Relaxed surfaces of LiIrSe2 (P-3m1)

Miller indices refer to the conventional cell with roughly a = 3.7 Å, c = 5.8 Å. A slab's termination, or an adsorbate's site, needn't be the most stable one. Unless it was free, the lattice is the bulk crystal's, which may come from another functional.

A (0001) slab (6 Ir, 6 Li and 12 Se atoms), relaxed in r2SCAN+rVV10:
24
Lattice="3.7926 0 0 0 6.569 0 0 0 31.4833" pbc="T T F"
Li 0 0.036 7.501
Se 0 2.207 8.755
Se 1.896 5.483 8.764
Ir 1.896 3.279 10.005
Ir 0 0.03 10.056
Se 1.896 1.124 11.253
Se 0 4.373 11.257
Li 1.896 3.308 12.867
Li 0 6.554 12.891
Se 0 2.185 14.5
Se 1.896 5.478 14.504
Ir 0 0.002 15.748
Ir 1.896 3.283 15.736
Se 1.896 1.099 16.983
Se 0 4.375 16.979
Li 1.896 3.299 18.592
Li 0 6.545 18.617
Se 0 2.16 20.23
Se 1.896 5.48 20.226
Ir 1.896 3.254 21.427
Ir 0 0.005 21.479
Se 1.896 1.077 22.728
Se 0 4.371 22.719
Li 1.896 3.248 23.982

A (0001) slab (3 Ir, 3 Li and 6 Se atoms), relaxed in r2SCAN+rVV10 with the first 4 atoms held:
12
Lattice="3.7926 0 0 -1.8963 3.2845 0 0 0 29.8617" pbc="T T F"
Li 0 0 12.881
Se 0 2.19 14.503
Ir 0 0 15.742
Se 1.896 1.095 16.981
Li 0 0 7.336
Se 0 2.19 8.627
Ir 0 0 9.952
Se 1.896 1.095 11.179
Li 0 0 18.684
Se 0 2.19 20.202
Ir 0 0 21.46
Se 1.896 1.095 22.685

A (10-13) slab (14 Ir, 14 Li and 28 Se atoms), relaxed in r2SCAN+rVV10:
56
Lattice="7.5853 0 0 1.8963 11.394 0 0 0 25.8644" pbc="T T F"
Li 7.585 0.268 7.403
Se 3.792 2.737 7.496
Se 7.586 2.763 7.495
Ir 1.908 4.27 8.107
Ir 5.677 4.27 8.106
Se 3.792 5.851 8.405
Se 7.585 5.877 8.401
Li 3.806 8.333 9.034
Li 7.572 8.341 9.027
Se 3.798 11.253 9.117
Se 7.58 11.253 9.116
Ir 3.793 1.468 9.679
Ir 7.586 1.476 9.718
Se 1.909 3.001 10.138
Se 5.677 3.001 10.135
Li 1.879 5.755 10.353
Li 5.706 5.756 10.352
Se 1.897 8.446 10.785
Se 5.688 8.446 10.789
Ir 3.788 10.003 11.316
Ir 7.59 10.002 11.316
Se 3.794 0.164 11.851
Se 7.584 0.163 11.86
Li 3.803 2.898 12.098
Li 7.574 2.915 12.11
Se 3.793 5.583 12.384
Se 7.585 5.584 12.386
Ir 1.896 7.149 12.932
Ir 5.689 7.149 12.932
Se 3.793 8.714 13.479
Se 7.585 8.716 13.48
Li 5.678 0.007 13.767
Li 3.804 11.384 13.755
Se 1.897 2.742 14.005
Se 5.688 2.741 14.013
Ir 3.787 4.296 14.549
Ir 7.59 4.296 14.548
Se 1.896 5.853 15.079
Se 5.689 5.853 15.075
Li 1.913 8.544 15.511
Li 5.672 8.543 15.512
Se 1.883 11.298 15.727
Se 5.701 11.297 15.729
Ir 1.896 1.429 16.146
Ir 5.689 1.437 16.185
Se 3.798 3.046 16.748
Se 7.58 3.046 16.748
Li 3.806 5.958 16.837
Li 7.572 5.966 16.83
Se 3.792 8.422 17.463
Se 7.586 8.447 17.46
Ir 1.885 10.029 17.757
Ir 5.701 10.029 17.759
Se 1.896 0.142 18.369
Se 5.689 0.168 18.368
Li 1.897 2.636 18.462
